Relaxed structures: amorphous SiO2/HfO2 with an oxide layer of 75% Nd and 25% Nb

Each slab has the added oxide between SiO2 below and HfO2 above. Learned potentials melted, quenched and relaxed it. DFT then relaxed only its middle, for up to 12 steps.

A slab (Hf24Nb2Nd6O110Si24), relaxed in r2SCAN:
166
Lattice="10.5 0 0 0 10.5 0 0 0 30" pbc="T T F"
O 0.204 5.249 5.453
O 2.096 7.242 5.586
O 9.776 2.42 5.708
O 10 7.893 5.808
O 7.37 8.236 5.791
O 7.091 1.838 5.853
O 4.869 7.239 5.922
O 8.949 10.359 5.917
Si 0.604 6.722 6.073
Si 8.625 1.405 6.339
Si 10.411 3.842 6.29
Si 3.409 7.758 6.431
Si 8.78 8.806 6.39
O 4.255 3.054 6.458
O 3.461 9.398 6.455
Si 6.324 7.329 6.644
Si 5.748 2.313 6.741
O 7.015 5.874 6.833
O 1.421 3.504 6.873
O 9.135 4.276 7.202
O 5.224 0.851 7.262
O 2.651 1.291 7.449
Si 2.862 2.906 7.379
Si 3.783 0.12 7.486
O 6.499 3.457 7.613
Si 7.624 4.631 7.657
O 0.657 6.54 7.691
O 3.221 7.095 7.909
O 8.755 1.414 7.983
O 8.639 8.682 8.038
O 6.136 8.044 8.107
Si 1.826 6.92 8.732
O 3.176 3.6 8.838
O 3.758 9.966 8.947
Si 7.291 8.768 8.997
O 7.843 4.937 9.221
O 7.026 10.352 9.245
Si 7.962 1.183 9.383
O 0.722 3.033 9.735
O 1.792 8.247 9.678
O 1.823 5.618 9.815
O 7.119 2.444 9.951
Si 2.06 3.975 9.95
Si 3.07 9.204 10.178
O 7.757 7.994 10.309
O 9.248 1.104 10.419
Si 7.573 3.948 10.545
O 4.335 8.2 10.524
Si 10.131 2.461 10.806
O 9.096 3.653 11.12
O 2.609 10.207 11.338
O 2.53 3.648 11.46
O 6.661 4.441 11.745
Si 4.91 7.702 11.928
Si 7.855 7.983 11.921
O 0.263 1.925 12.182
O 6.44 7.207 12.261
O 4.058 6.45 12.394
O 9.048 7.045 12.52
O 7.979 9.429 12.531
Nd 2.349 1.367 12.836
Nd 2.138 5.428 12.813
O 4.872 9.074 12.83
Nd 9.094 0.648 13.271
Nd 5.952 5.256 13.815
O 10.17 5.216 13.859
O 7.265 1.673 14.128
Si 9.36 6.678 14.089
O 3.636 4.569 14.202
O 2.28 8.302 14.183
O 1.404 3.371 14.267
O 0.569 10.302 14.272
O 3.74 0.402 14.522
Nb 4.007 8.993 14.47
O 10.375 7.754 14.781
Si 10.487 3.921 14.881
O 4.868 7.258 14.881
O 9.426 2.687 15.016
O 8.074 6.506 14.998
Si 0.983 8.939 15.066
Si 7.749 2.557 15.372
O 7.335 4.099 15.472
Hf 2.65 4.075 15.889
O 4.771 3.414 16.126
O 0.451 4.615 16.249
O 4.594 9.226 16.326
Nd 4.709 1.041 16.601
O 1.526 9.077 16.581
O 7.26 1.77 16.715
O 2.964 5.906 16.675
O 2.597 2.3 16.856
Hf 4.6 7.252 16.902
O 5.914 5.71 16.986
Nd 8.378 5.503 17.272
Si 5.253 4.284 17.361
O 8.954 3.439 18.265
O 8.529 7.781 18.34
O 3.359 0.296 18.434
O 3.958 4.419 18.371
O 6.232 3.626 18.468
O 3.369 7.505 18.535
O 5.881 7.911 18.472
O 8.553 0.178 18.643
O 6.052 0.316 18.617
O 0.797 0.407 18.61
O 0.84 7.313 18.632
Hf 1.967 9.158 18.683
Hf 2.071 1.994 18.788
Hf 7.554 2.025 18.809
O 1.243 3.911 18.766
Hf 2.18 5.739 18.917
Nb 7.437 9.125 19.073
O 8.978 5.581 19.688
O 3.654 2.244 20.044
Hf 10.045 3.851 20.006
Hf 4.67 0.395 20.12
Hf 9.935 7.299 20.086
Hf 9.994 0.365 20.175
Hf 4.951 3.998 20.206
Hf 4.726 7.447 20.184
O 3.559 9.181 20.331
O 8.871 2.102 20.372
O 3.514 5.725 20.41
O 8.73 9.043 20.52
O 0.816 9.143 20.478
O 0.869 2.063 20.566
O 6.158 2.18 20.558
O 0.826 5.675 20.599
O 6.042 5.682 20.579
O 6.145 9.139 20.621
O 4.951 0.394 22.248
O 10.203 0.396 22.247
O 4.951 3.895 22.25
O 10.202 3.894 22.244
O 4.952 7.394 22.246
O 10.201 7.4 22.246
O 2.23 0.399 22.441
O 7.48 0.392 22.447
O 2.23 3.898 22.443
O 7.478 3.891 22.443
O 2.229 7.4 22.438
O 7.479 7.396 22.445
Hf 1.116 2.148 22.729
Hf 6.364 2.142 22.733
Hf 1.115 5.649 22.727
Hf 6.365 5.643 22.732
Hf 1.113 9.149 22.727
Hf 6.365 9.144 22.732
Hf 3.699 0.396 23.833
Hf 8.953 0.394 23.835
Hf 3.701 3.897 23.834
Hf 8.952 3.893 23.83
Hf 3.699 7.397 23.83
Hf 8.952 7.396 23.832
O 4.996 2.144 24.206
O 10.247 2.147 24.203
O 4.998 5.648 24.206
O 10.248 5.648 24.2
O 4.99 9.144 24.2
O 10.243 9.149 24.202
O 2.554 2.148 24.258
O 7.805 2.145 24.26
O 2.555 5.649 24.253
O 7.807 5.643 24.255
O 2.549 9.148 24.257
O 7.801 9.145 24.265

A slab (Hf24Nb2Nd6O110Si24), relaxed in r2SCAN:
166
Lattice="10.5 0 0 0 10.5 0 0 0 29" pbc="T T F"
O 7.592 0.254 5.017
O 5.003 0.852 5.008
O 8.409 8.034 5.022
O 10.147 10.115 5.243
O 2.281 0.068 5.294
O 7.334 5.437 5.395
O 4.732 4.597 5.457
Si 8.635 9.6 5.545
O 6.743 2.852 5.563
Si 6.46 1.243 5.678
O 2.041 4.934 5.731
Si 3.574 0.929 5.806
O 3.147 2.494 5.761
O 9.927 5.965 5.828
Si 8.407 6.592 5.853
Si 6.264 4.363 6.013
Si 3.355 4.049 6.146
Si 0.918 10.482 6.192
Si 0.693 5.272 6.599
O 0.814 1.424 6.914
O 8.428 9.501 7.154
O 3.861 0.274 7.282
O 6.341 0.931 7.27
O 0.218 3.897 7.263
O 7.872 6.981 7.345
O 0.94 9.397 7.396
O 5.873 8.886 7.461
O 6.105 4.55 7.644
O 3.555 4.084 7.771
O 1.153 6.205 7.826
Si 7.405 8.448 7.85
Si 5.293 10.36 7.922
Si 0.314 2.493 8.005
O 9.287 2.164 8.398
Si 4.897 4.13 8.685
Si 0.952 9.402 9.014
O 1.321 2.645 9.241
Si 0.683 6.628 9.331
O 5.337 2.832 9.521
O 7.562 8.556 9.481
O 9.936 9.603 9.534
O 5.152 10.264 9.531
O 4.817 5.414 9.636
O 9.626 7.064 9.554
O 1.534 7.999 9.591
O 1.771 0.127 9.664
Si 9.064 2.242 10.028
Si 9.025 8.435 10.211
O 9.29 3.797 10.336
Si 1.327 1.504 10.38
O 7.579 1.705 10.487
O 0.808 5.51 10.496
O 4.43 7.829 10.538
O 10.248 1.429 10.872
Si 6.222 2.589 10.863
Si 4.886 9.346 10.868
Si 4.826 6.314 10.957
O 2.462 1.934 11.429
Si 10.152 4.726 11.365
O 6.723 3.936 11.56
O 3.608 10.076 11.635
O 6.299 6.419 11.659
O 5.213 1.74 11.799
O 9.108 8.668 11.822
O 3.742 5.557 11.908
O 8.883 5.623 11.985
O 5.987 9.426 12.006
Si 3.713 1.147 12.084
Si 7.29 5.293 12.265
O 0.344 3.928 12.547
Nd 7.777 0.025 12.819
O 8.082 2.067 13.332
O 1.299 6.529 13.597
O 3.525 1.11 13.653
Nb 2.984 5.789 13.651
O 7.221 5.22 13.877
Nd 10.268 8.115 13.953
O 4.097 7.11 14.131
Nd 9.556 3.255 14.278
Nd 4.194 9.446 14.385
O 1.69 9.381 14.718
O 6.441 9.852 14.676
O 3.041 4.333 14.817
O 9.006 10.009 15.02
O 8.38 7.543 15.219
Nd 2.624 2.171 15.432
O 0.385 2.02 15.688
Hf 7.295 5.867 15.754
O 8.949 4.678 16.048
Nb 7.565 9.227 15.969
O 4.239 0.627 16.174
Si 1.817 8.82 16.23
O 5.7 4.809 16.319
O 0.566 7.762 16.413
O 3.326 8.268 16.405
O 6.215 7.643 16.547
O 1.564 9.949 17.386
O 6.67 10.309 17.427
Nd 10.154 0.946 17.573
O 3.282 2.641 17.709
O 8.903 9.299 17.739
O 8.453 2.579 17.81
Hf 4.54 4.377 17.782
O 3.278 6.065 17.792
O 8.36 6.268 17.844
Hf 4.67 7.681 17.924
Hf 4.864 0.92 18.013
Hf 9.486 4.322 17.961
Hf 10.008 7.606 18.155
O 0.544 3.134 18.395
O 4.132 9.579 18.433
O 5.732 2.871 18.464
O 0.351 5.755 18.625
O 5.562 5.713 18.889
O 1.044 8.078 19.333
O 6.261 8.107 19.299
Hf 7.5 9.706 19.339
Hf 2.137 2.516 19.431
Hf 2.165 6.212 19.444
Hf 2.329 9.71 19.373
O 1.06 0.787 19.471
Hf 7.39 2.394 19.483
Hf 7.275 6.361 19.541
O 6.226 0.724 19.696
O 8.374 4.391 19.793
O 8.758 0.841 19.871
O 3.536 1.012 19.854
O 3.133 4.372 19.859
O 3.476 7.731 19.894
O 8.765 7.873 19.933
O 2.277 2.628 21.551
O 7.526 2.631 21.562
O 2.275 6.132 21.555
O 7.522 6.134 21.568
O 2.273 9.623 21.551
O 7.521 9.627 21.564
O 4.805 6.127 21.749
O 4.806 2.627 21.752
O 10.053 2.629 21.756
O 10.051 6.129 21.756
O 4.802 9.625 21.757
O 10.049 9.624 21.76
Hf 3.693 0.876 22.034
Hf 8.941 0.877 22.046
Hf 3.691 4.377 22.034
Hf 8.939 4.378 22.049
Hf 3.688 7.875 22.037
Hf 8.935 7.877 22.05
Hf 1.031 2.625 23.14
Hf 6.276 2.626 23.146
Hf 1.026 6.126 23.142
Hf 6.27 6.126 23.149
Hf 1.029 9.623 23.141
Hf 6.274 9.625 23.149
O 2.324 0.873 23.505
O 7.571 0.878 23.517
O 2.324 4.372 23.508
O 7.571 4.374 23.523
O 2.324 7.878 23.515
O 7.571 7.881 23.529
O 5.129 0.877 23.568
O 10.384 0.877 23.569
O 5.128 4.379 23.566
O 10.383 4.379 23.57
O 5.127 7.873 23.568
O 10.382 7.874 23.573

A slab (Hf24Nb2Nd6O110Si24), relaxed in r2SCAN:
166
Lattice="10.5 0 0 0 10.5 0 0 0 30" pbc="T T F"
O 1.678 7.81 5.472
O 2.26 10.498 5.705
O 1.025 2.388 5.914
O 9.948 6.637 5.937
O 1.518 5.007 5.97
O 4.038 8.484 6.124
O 7.526 5.428 6.243
Si 2.509 8.99 6.23
Si 1.042 6.544 6.253
Si 2.102 1.363 6.58
O 3.497 2.172 6.57
O 5.747 3.474 6.644
O 5.216 6.1 6.605
O 5.687 0.768 6.73
Si 0.705 3.779 6.689
O 9.637 4.157 6.663
Si 9.001 5.64 6.791
Si 6.244 4.941 7.09
Si 4.938 7.596 7.132
Si 4.978 2.168 7.184
O 6.199 8.6 7.405
O 2.074 9.091 7.782
O 1.365 6.654 7.852
Si 6.011 10.142 7.871
O 1.629 1.094 8.128
O 0.963 3.523 8.291
O 8.922 6.267 8.283
O 7.383 0.137 8.539
O 4.189 7.248 8.5
O 9.574 1.588 8.588
O 6.573 4.87 8.697
O 4.911 2.234 8.827
Si 1.471 7.997 8.778
Si 0.591 2.062 8.932
O 4.709 10.22 8.897
O 10.448 8.305 9.205
Si 8.236 1.189 9.407
Si 5.989 3.43 9.465
O 7.358 2.563 9.638
Si 9.653 6.891 9.573
Si 4.185 7.592 10.124
O 2.403 7.79 10.077
O 0.151 5.784 10.215
O 5.917 7.551 10.167
Si 4.499 0.024 10.478
O 0.834 1.999 10.531
O 5.097 4.037 10.682
O 8.559 7.245 10.716
O 8.516 0.54 10.902
O 3.421 1.148 10.877
O 5.917 0.49 11.119
O 4.152 9.046 11.082
O 2.332 4.477 11.156
O 4.032 6.42 11.3
Si 7.031 7.388 11.277
Si 3.885 4.824 11.499
Si 1.933 1.254 11.576
Si 0.913 5.225 11.556
O 1.409 10.273 11.795
Si 7.266 10.455 11.802
O 7.155 8.844 12.093
O 7.563 3.13 12.415
O 10.315 4.412 12.439
O 6.945 6.198 12.368
O 1.156 6.483 12.533
Nd 2.286 8.433 12.637
O 1.877 2.181 12.895
Nd 9.626 2.23 12.943
O 4.311 4.425 13.011
O 7.455 0.462 13.317
Hf 6.442 4.327 13.267
Nd 9.37 6.545 13.437
O 10.346 8.584 13.377
O 4.673 9.639 14.217
O 10.224 0.65 14.353
Nb 6.454 9.723 14.522
O 7.703 5.009 14.63
Si 0.15 9.651 14.564
Nd 3.032 3.177 14.662
O 5.734 2.974 14.805
O 1.803 9.54 14.753
O 7.047 8.078 15.054
O 9.37 2.802 15.388
O 2.513 5.218 15.389
O 3.946 7.559 15.505
O 9.852 6.105 15.75
O 9.928 9.041 15.877
O 6.446 0.227 16.082
O 3.874 0.971 16.143
Hf 8.748 4.581 16.246
Si 2.958 6.475 16.248
Hf 3.236 9.494 16.184
O 1.412 2.304 16.281
Nb 5.613 2.022 16.41
Si 10.319 2.196 16.599
O 1.774 7.477 16.764
O 4.209 3.159 17.017
Nd 6.013 7.244 17.007
Hf 10.209 7.619 17.117
O 9.959 0.882 17.454
O 7.458 5.316 17.543
O 3.967 6.028 17.52
O 10.001 3.519 17.644
O 4.538 8.966 17.744
O 6.723 2.409 17.843
O 2.22 10.348 17.83
Hf 2.754 1.998 17.91
O 8.264 7.939 18.003
O 2.41 3.977 18.62
O 10.313 6.043 18.697
O 0.311 8.63 18.784
Hf 0.273 0.122 19.135
O 4.108 1.206 19.17
O 1.048 2.009 19.33
Hf 8.141 6.018 19.326
Hf 3.539 5.516 19.396
Hf 0.435 3.919 19.47
O 6.4 7.138 19.457
Hf 3.706 9.54 19.488
O 2.762 7.498 19.665
Hf 7.497 8.82 19.838
Nd 5.891 2.407 19.953
O 5.224 4.625 20.133
Hf 0.677 7.289 20.192
O 5.695 9.905 20.232
O 8.988 10.254 20.174
O 9.034 4.485 20.287
O 1.924 10.075 20.35
O 1.694 5.347 20.401
O 8.982 7.434 20.481
O 0.256 3.459 21.939
O 3.753 3.458 21.936
O 7.256 3.458 21.937
O 0.256 8.713 21.923
O 3.755 8.708 21.924
O 7.253 8.71 21.925
O 0.255 0.739 22.12
O 3.754 0.734 22.119
O 7.255 0.735 22.123
O 0.255 5.985 22.119
O 3.755 5.982 22.13
O 7.256 5.982 22.128
Hf 2.004 4.867 22.419
Hf 5.505 4.868 22.42
Hf 9.006 4.867 22.421
Hf 2.004 10.12 22.406
Hf 5.503 10.118 22.405
Hf 9.005 10.121 22.405
Hf 0.255 2.201 23.519
Hf 3.755 2.2 23.515
Hf 7.255 2.2 23.517
Hf 0.256 7.455 23.506
Hf 3.755 7.456 23.512
Hf 7.256 7.457 23.511
O 2.005 1.051 23.937
O 5.503 1.052 23.935
O 9.005 1.051 23.939
O 2.006 3.494 23.891
O 5.503 3.493 23.89
O 9.004 3.493 23.893
O 2 6.306 23.941
O 5.505 6.307 23.944
O 9.009 6.307 23.941
O 2.004 8.746 23.877
O 5.503 8.747 23.878
O 9.001 8.746 23.874

A slab (Hf24Nb2Nd6O110Si24), relaxed in r2SCAN:
166
Lattice="10.5 0 0 0 10.5 0 0 0 30" pbc="T T F"
O 0.426 2.668 5.487
O 3.056 2.138 5.609
O 5.72 2.302 5.552
O 8.345 2.953 5.639
O 6.562 4.777 6.117
Si 6.883 3.196 6.247
Si 9.728 3.36 6.347
Si 4.426 1.811 6.4
Si 1.737 2.535 6.442
O 4.343 6.039 6.441
O 10.031 4.957 6.472
O 3.531 8.483 6.52
O 1.696 6.511 6.62
O 4.562 0.267 6.776
Si 3.181 6.99 7.022
O 1.871 3.975 7.211
Si 5.746 5.693 7.166
Si 0.891 5.282 7.312
O 1.403 1.349 7.519
Si 4.098 9.515 7.643
O 6.633 6.939 7.654
O 4.299 2.592 7.823
O 6.863 2.815 7.842
O 9.836 2.84 7.901
O 9.449 0.381 8.376
Si 0.095 1.511 8.474
O 5.412 4.876 8.527
O 5.341 8.984 8.532
Si 5.512 3.273 8.642
O 3.284 7.019 8.656
O 7.892 8.933 8.704
O 2.936 9.624 8.794
O 0.522 5.616 8.851
Si 6.588 8.017 8.858
Si 2.7 8.246 9.595
Si 8.701 10.021 9.558
O 1.155 7.941 9.781
O 0.448 1.801 10.038
O 5.427 2.56 10.077
Si 0.778 6.404 10.242
O 6.396 7.316 10.272
O 7.822 0.541 10.446
O 9.548 9.195 10.659
O 2.837 2.54 10.817
O 9.846 6.581 10.988
O 3.316 8.631 11.083
Si 4.372 2.238 11.232
O 1.968 5.904 11.2
Si 1.422 1.921 11.293
O 7.976 2.791 11.634
O 4.352 0.647 11.73
Si 9.457 7.976 11.741
O 1.785 0.354 11.781
O 7.138 5.326 11.793
Si 6.654 6.895 11.818
Si 8.047 1.17 11.942
Si 3.198 9.995 11.967
O 4.772 3.338 12.342
O 7.932 7.796 12.32
Si 7.892 4.117 12.508
O 0.871 2.695 12.616
O 9.429 0.785 12.666
O 5.326 7.091 12.678
O 6.855 0.755 12.91
O 0.012 8.297 12.918
O 9.374 4.518 13.011
Nd 3.166 6.34 13.061
O 3.2 9.505 13.505
Si 0.23 3.857 13.621
Si 5.337 3.539 13.838
Nd 0.497 10.229 13.75
O 6.986 3.765 13.894
O 1.368 4.957 13.937
Nd 5.434 10.37 14.248
O 4.58 4.825 14.433
O 4.908 2.161 14.569
O 10.264 3.362 15.127
O 5.395 8.619 15.753
O 0.965 9.056 15.779
O 2.972 6.357 15.887
O 8.393 8.423 15.916
O 3.58 0.512 16.072
O 6.583 5.861 16.071
Nd 8.069 4.069 16.266
Nd 1.188 4.916 16.303
O 6.446 0.787 16.365
O 3.147 3.495 16.395
Nb 4.402 2.126 16.547
Hf 4.622 5.236 16.54
Nd 3.257 8.62 16.544
O 5.811 3.473 16.668
Hf 6.783 7.645 16.755
O 9.271 0.339 16.897
O 9.549 5.812 16.894
Hf 9.993 8.838 16.956
Si 7.677 0.694 17.34
O 4.829 6.961 17.807
O 8.099 2.113 18.118
O 0.412 7.565 18.3
O 4.124 1.909 18.489
O 7.972 7.496 18.506
O 3.689 9.808 18.459
O 0.833 2.137 18.592
O 4.191 4.614 18.551
O 8.002 4.771 18.62
O 0.739 10.039 18.625
O 7.67 10.092 18.564
O 0.658 4.938 18.694
Nb 9.492 6.053 18.891
Hf 2.435 0.894 18.996
Hf 9.703 0.975 19.031
Hf 4.336 6.231 19.736
O 2.829 7.659 20.036
Hf 4.381 3.288 20.144
O 5.754 7.716 20.133
Hf 0.881 8.552 20.107
Hf 7.688 8.767 20.145
O 6.147 2.432 20.245
Hf 7.758 3.496 20.155
Hf 0.9 3.635 20.169
Hf 4.39 9.215 20.209
O 2.547 2.328 20.437
O 9.525 2.442 20.364
O 9.588 7.531 20.373
O 2.7 4.912 20.649
O 9.553 4.946 20.625
O 5.777 4.982 20.631
O 9.482 10.111 20.554
O 6.096 10.14 20.677
O 2.459 10.18 20.652
O 0.777 3.732 22.284
O 4.279 3.733 22.281
O 7.787 3.73 22.284
O 0.776 8.984 22.273
O 4.278 8.985 22.274
O 7.782 8.979 22.276
O 0.776 1.011 22.468
O 4.281 1.011 22.47
O 7.78 1.008 22.465
O 0.775 6.258 22.476
O 4.276 6.257 22.477
O 7.779 6.257 22.476
Hf 2.525 5.143 22.767
Hf 6.027 5.145 22.768
Hf 9.527 5.14 22.771
Hf 2.527 10.396 22.754
Hf 6.029 10.394 22.758
Hf 9.528 10.39 22.754
Hf 0.777 2.475 23.863
Hf 4.28 2.479 23.863
Hf 7.78 2.473 23.863
Hf 0.776 7.732 23.86
Hf 4.275 7.733 23.86
Hf 7.778 7.73 23.863
O 2.529 3.77 24.238
O 6.027 3.771 24.238
O 9.528 3.767 24.246
O 2.524 9.024 24.226
O 6.024 9.025 24.232
O 9.527 9.022 24.232
O 2.527 1.329 24.282
O 6.032 1.329 24.286
O 9.526 1.324 24.284
O 2.525 6.583 24.291
O 6.027 6.585 24.29
O 9.525 6.581 24.293

A slab (Hf24Nb2Nd6O110Si24), relaxed in r2SCAN:
166
Lattice="10.5 0 0 0 10.5 0 0 0 29" pbc="T T F"
O 8.34 2.939 5.027
O 9.342 5.638 5.266
O 2.795 9.296 5.457
O 4.373 0.968 5.615
O 0.444 3.66 5.625
O 0.24 7.899 5.591
Si 9.357 4.074 5.713
O 2.63 5.498 5.731
O 7.881 7.636 5.987
O 5.598 9.187 6.037
Si 9.432 7.019 6.134
O 2.979 3.093 6.232
O 5.832 3.13 6.155
Si 4.148 9.952 6.162
O 5.072 6.774 6.325
Si 1.552 8.604 6.33
Si 7.42 2.819 6.435
Si 1.805 4.212 6.357
Si 4.413 2.364 6.463
Si 6.339 7.835 6.601
Si 3.541 6.37 6.78
O 8.438 3.956 7.111
O 2.469 7.542 7.194
O 0.802 9.751 7.194
O 7.462 1.465 7.368
O 9.897 6.681 7.674
O 1.189 4.68 7.814
O 3.784 10.035 7.755
O 4.423 2.023 8.052
O 3.766 5.393 8.055
O 6.7 7.83 8.179
Si 0.62 0.262 8.433
O 9.77 1.144 8.419
O 1.883 1.278 8.433
Si 3.447 0.871 8.617
Si 0.252 5.694 8.675
Si 8.202 1.289 8.823
O 9.674 4.942 9.622
Si 4.22 5.622 9.622
O 7.93 2.642 9.654
O 5.789 5.969 9.718
O 1.114 6.516 9.733
Si 6.686 7.315 9.696
O 7.576 0.14 9.824
O 0.837 10.047 9.908
O 3.959 0.607 10.053
O 3.484 6.923 10.281
O 8.128 6.969 10.37
O 6.051 8.625 10.39
O 3.897 4.294 10.521
Si 8.911 5.614 10.902
Si 2.03 6.854 11.008
Si 6.759 9.911 11.05
Si 7.514 3.044 11.167
O 5.913 2.866 11.369
O 7.722 4.632 11.391
Si 1.31 9.761 11.425
Si 4.024 0.592 11.622
O 1.25 8.168 11.635
Si 4.483 3.45 11.8
O 5.549 0.151 11.913
O 2.815 10.091 12
O 3.615 2.073 12.175
O 9.888 5.764 12.16
O 8.379 2.267 12.256
O 7.69 9.369 12.27
O 2.224 6.078 12.395
O 0.322 10.469 12.49
O 5.459 7.357 12.597
O 4.354 4.197 13.213
Nb 6.805 8.126 13.494
Nd 0.446 6.74 13.86
O 8.385 7.216 14.036
Si 0.504 0.106 14.099
Nd 3.98 6.316 14.056
Nd 9.025 3.114 14.182
O 1.885 0.912 14.51
O 9.702 0.881 14.656
O 6.272 9.337 14.824
Nd 2.79 3.158 14.873
O 0.791 9.183 14.86
O 2.139 5.297 14.969
O 6.934 1.948 15.108
O 6.051 6.821 15.11
O 9.756 5.498 15.449
O 3.458 8.4 15.515
O 7.511 4.28 15.62
O 0.45 3.175 15.688
Hf 7.872 6.304 15.848
Nd 7.955 10.408 15.783
Si 6.351 3.192 15.937
O 4.901 3.998 15.922
Hf 2.601 10.091 15.949
O 4.086 1.097 16.186
O 8.467 8.129 16.598
Nd 5.269 8.111 16.981
Hf 10.298 4.397 17.115
O 1.315 0.093 17.492
O 6.32 6.019 17.536
O 6.318 10.285 17.511
O 6.292 2.772 17.551
O 8.969 2.807 17.774
O 8.789 5.958 17.828
O 3.704 6.33 17.825
O 3.75 9.839 17.896
Nb 4.813 1.024 18.008
Hf 4.81 4.661 18
O 9.09 10.083 18.013
O 3.818 2.803 18.057
O 0.781 6.026 18.051
Hf 9.856 7.734 18.054
O 0.931 3.141 18.328
Hf 10.279 1.269 18.36
O 1.081 8.298 18.994
O 6.462 8.148 19.194
Hf 7.546 2.908 19.339
Hf 7.374 6.217 19.343
Hf 2.356 6.548 19.269
Hf 7.439 9.906 19.303
Hf 2.275 9.85 19.365
O 6.248 1.156 19.506
Hf 2.408 2.729 19.483
O 6.114 4.517 19.556
O 1.085 1.045 19.847
O 3.644 1.024 19.764
O 3.24 4.645 19.769
O 8.888 7.935 19.757
O 8.815 1.23 19.872
O 8.666 4.554 19.917
O 3.425 8.153 19.918
O 2.337 2.851 21.507
O 7.588 2.851 21.497
O 2.338 6.35 21.508
O 7.589 6.35 21.497
O 2.337 9.853 21.508
O 7.588 9.852 21.498
O 4.863 2.846 21.703
O 10.115 2.848 21.698
O 4.863 6.346 21.701
O 10.116 6.348 21.696
O 4.862 9.847 21.703
O 10.114 9.846 21.699
Hf 3.749 1.097 21.994
Hf 9.002 1.097 21.982
Hf 3.749 4.596 21.994
Hf 9.002 4.597 21.982
Hf 3.751 8.096 21.993
Hf 9.002 8.096 21.982
Hf 1.085 2.846 23.09
Hf 6.339 2.846 23.084
Hf 1.084 6.346 23.09
Hf 6.338 6.345 23.083
Hf 1.085 9.846 23.09
Hf 6.339 9.845 23.084
O 2.379 1.1 23.467
O 5.192 1.096 23.515
O 7.632 1.099 23.454
O 10.438 1.097 23.51
O 2.379 4.597 23.466
O 5.191 4.596 23.515
O 7.631 4.598 23.453
O 10.438 4.598 23.512
O 2.379 8.099 23.464
O 5.191 8.095 23.515
O 7.631 8.098 23.452
O 10.437 8.095 23.512
